Relaxed surfaces of MoW (Pm-3m)

Miller indices refer to the conventional cell with roughly a = 3.2 Å. A slab's termination, or an adsorbate's site, needn't be the most stable one. Unless it was free, the lattice is the bulk crystal's, which may come from another functional.

A (100) slab (6 Mo and 6 W atoms), relaxed in r2SCAN:
12
Lattice="4.4677 0 0 0 4.4677 0 0 0 24.2173" pbc="T T F"
Mo 0 0 7.616
W 2.234 0 8.971
W 0 2.234 8.971
Mo 2.234 2.234 10.47
Mo 0 0 10.606
W 2.234 0 12.109
W 0 2.234 12.109
Mo 2.234 2.234 13.612
Mo 0 0 13.747
W 2.234 0 15.246
W 0 2.234 15.246
Mo 2.234 2.234 16.601

A (100) slab with H2O added as an adsorbate (2 H, 12 Mo, 1 O and 12 W atoms), relaxed in r2SCAN with the first 14 atoms held:
27
Lattice="4.4677 4.4677 0 -4.4677 4.4677 0 0 0 24.2173" pbc="T T F"
Mo 0 0 6.366
Mo 0 4.468 6.366
W 0 2.234 7.721
W -2.234 4.468 7.721
W 2.234 4.468 7.721
W 0 6.701 7.721
Mo -2.234 2.234 9.22
Mo 2.234 2.234 9.22
Mo 0 0 9.356
Mo 0 4.468 9.356
W 0 2.234 10.859
W -2.234 4.468 10.859
W 2.234 4.468 10.859
W 0 6.701 10.859
Mo 2.236 2.236 12.363
Mo 2.233 6.7 12.364
Mo 0 0 12.496
Mo 0 4.467 12.498
W -0.003 2.229 14.002
W -2.238 4.466 14.002
W 2.235 4.467 13.995
W 0 6.703 13.993
Mo 2.207 2.209 15.375
Mo 2.221 6.69 15.359
H 0.673 1.794 17.349
H -2.712 5.182 17.414
O 1.626 1.673 17.51

A (100) slab with NH3 added as an adsorbate (3 H, 12 Mo, 1 N and 12 W atoms), relaxed in r2SCAN with the first 14 atoms held:
28
Lattice="4.4677 4.4677 0 -4.4677 4.4677 0 0 0 24.2173" pbc="T T F"
Mo 0 0 6.366
Mo 0 4.468 6.366
W 0 2.234 7.721
W -2.234 4.468 7.721
W 2.234 4.468 7.721
W 0 6.701 7.721
Mo -2.234 2.234 9.22
Mo 2.234 2.234 9.22
Mo 0 0 9.356
Mo 0 4.468 9.356
W 0 2.234 10.859
W -2.234 4.468 10.859
W 2.234 4.468 10.859
W 0 6.701 10.859
Mo -2.234 2.234 12.366
Mo 2.235 2.235 12.357
Mo 0 0 12.498
Mo 0 4.468 12.498
W 0 2.234 14
W -2.234 4.469 14.001
W 2.234 4.467 13.999
W -0.002 6.702 14
Mo 2.225 2.225 15.379
Mo 2.231 6.699 15.355
N -2.367 6.503 17.633
H 1.36 1.364 17.81
H -1.499 6.142 18.012
H 1.871 2.909 18.093
